Relaxed structures: Au(111) on Al2O3(11−20) (corundum structure)

The metal film is strained to fit the substrate, and the learned potential PET-MAD placed it. DFT then relaxed the substrate's upper half and the film's two nearest planes, with the rest of the film rigid.

The strained film alone (40 Au atoms), relaxed in r2SCAN+rVV10:
40
Lattice="0.5206 5.094 0 -13.9717 0 0 0 0 29.7301" pbc="T T F"
Au -11.99 0.135 16.748
Au -9.199 0.141 16.72
Au -6.409 0.136 16.743
Au -3.606 0.14 16.733
Au -0.811 0.14 16.724
Au -13.14 2.682 16.736
Au -10.35 2.679 16.729
Au -7.547 2.689 16.734
Au -4.754 2.68 16.733
Au -1.96 2.687 16.746
Au -8.895 1.735 19.147
Au -3.307 1.736 19.149
Au -10.03 4.281 19.147
Au -7.239 4.281 19.147
Au -4.443 4.283 19.146
Au -11.69 1.732 19.15
Au -6.101 1.734 19.153
Au -0.512 1.735 19.151
Au -12.826 4.281 19.15
Au -1.649 4.283 19.15
Au -13.026 0.783 21.52
Au -10.231 0.783 21.52
Au -7.437 0.783 21.52
Au -4.643 0.783 21.52
Au -1.848 0.783 21.52
Au -11.368 3.33 21.52
Au -8.574 3.33 21.52
Au -5.779 3.33 21.52
Au -2.985 3.33 21.52
Au -0.191 3.33 21.52
Au -12.852 2.481 23.887
Au -10.058 2.481 23.887
Au -7.263 2.481 23.887
Au -4.469 2.481 23.887
Au -1.675 2.481 23.887
Au -11.194 5.028 23.887
Au -8.4 5.028 23.887
Au -5.606 5.028 23.887
Au -2.812 5.028 23.887
Au -0.017 5.028 23.887

The substrate's slab alone (32 Al and 48 O atoms), relaxed in r2SCAN+rVV10:
80
Lattice="0.5206 5.094 0 -13.9717 0 0 0 0 29.7301" pbc="T T F"
O -8.213 5.091 5.5
O -1.228 5.091 5.5
O -10.989 1.808 5.752
O -4.003 1.808 5.752
O -12.941 3.285 5.753
O -5.955 3.285 5.753
Al -9.378 1.327 6.387
Al -2.392 1.327 6.387
Al -7.568 3.762 6.388
Al -0.582 3.762 6.388
Al -12.727 1.606 6.475
Al -5.741 1.606 6.475
Al -11.204 3.486 6.476
Al -4.218 3.486 6.476
O -7.503 1.777 7.043
O -0.517 1.777 7.043
O -9.443 3.316 7.046
O -2.457 3.316 7.046
O -12.226 0 7.277
O -5.24 0 7.277
O -11.966 2.546 7.971
O -4.98 2.546 7.971
O -9.729 0.761 8.097
O -2.744 0.761 8.097
O -7.215 4.333 8.097
O -0.229 4.333 8.097
Al -11.392 1.021 8.821
Al -4.406 1.021 8.821
Al -7.925 1.064 8.76
Al -0.939 1.064 8.76
Al -9.02 4.03 8.76
Al -2.034 4.03 8.76
Al -12.539 4.073 8.82
Al -5.553 4.073 8.82
O -13.216 0.78 9.521
O -6.23 0.78 9.521
O -10.714 4.314 9.521
O -3.728 4.314 9.521
O -8.472 2.547 9.713
O -1.486 2.547 9.713
O -8.732 0 10.282
O -1.747 0 10.282
O -10.975 1.76 10.479
O -3.99 1.76 10.479
O -12.955 3.334 10.479
O -5.969 3.334 10.479
Al -12.799 1.524 11.158
Al -9.279 1.482 11.224
Al -5.813 1.524 11.158
Al -2.293 1.482 11.224
Al -11.131 3.57 11.157
Al -7.666 3.611 11.224
Al -4.145 3.57 11.157
Al -0.68 3.611 11.224
O -7.477 1.785 11.88
O -0.491 1.785 11.88
O -9.468 3.308 11.88
O -2.482 3.308 11.88
O -12.226 0 12.009
O -5.24 0 12.009
O -11.965 2.546 12.713
O -4.979 2.546 12.713
O -9.702 0.769 12.938
O -2.716 0.769 12.938
O -7.243 4.324 12.94
O -0.257 4.324 12.94
Al -11.463 0.94 13.506
Al -4.478 0.94 13.506
Al -12.466 4.152 13.507
Al -5.481 4.152 13.507
Al -7.828 1.214 13.594
Al -0.842 1.214 13.594
Al -9.116 3.877 13.595
Al -2.13 3.877 13.595
O -13.203 0.734 14.23
O -6.217 0.734 14.23
O -10.727 4.358 14.23
O -3.741 4.358 14.23
O -8.472 2.545 14.48
O -1.486 2.545 14.48

The strained film alone (40 Au atoms), relaxed in r2SCAN+rVV10:
40
Lattice="0.5206 5.094 0 -13.9717 0 0 0 0 29.7301" pbc="T T F"
Au -11.938 0.097 16.661
Au -9.143 0.097 16.661
Au -6.349 0.097 16.661
Au -3.555 0.097 16.661
Au -0.76 0.097 16.661
Au -13.075 2.644 16.661
Au -10.28 2.644 16.661
Au -7.486 2.644 16.661
Au -4.692 2.644 16.661
Au -1.897 2.644 16.661
Au -11.71 1.75 19.097
Au -8.916 1.75 19.097
Au -6.121 1.75 19.097
Au -3.327 1.75 19.097
Au -0.533 1.75 19.097
Au -12.847 4.297 19.097
Au -10.052 4.297 19.097
Au -7.258 4.297 19.097
Au -4.464 4.297 19.097
Au -1.669 4.297 19.097
Au -13.145 0.869 21.476
Au -10.351 0.869 21.476
Au -7.556 0.869 21.476
Au -4.762 0.869 21.476
Au -1.968 0.869 21.476
Au -11.488 3.416 21.476
Au -8.693 3.416 21.476
Au -5.899 3.416 21.476
Au -3.105 3.416 21.476
Au -0.31 3.416 21.476
Au -11.835 0.02 23.843
Au -9.04 0.02 23.843
Au -6.246 0.02 23.843
Au -3.452 0.02 23.843
Au -0.657 0.02 23.843
Au -12.971 2.567 23.843
Au -10.177 2.567 23.843
Au -7.383 2.567 23.843
Au -4.588 2.567 23.843
Au -1.794 2.567 23.843
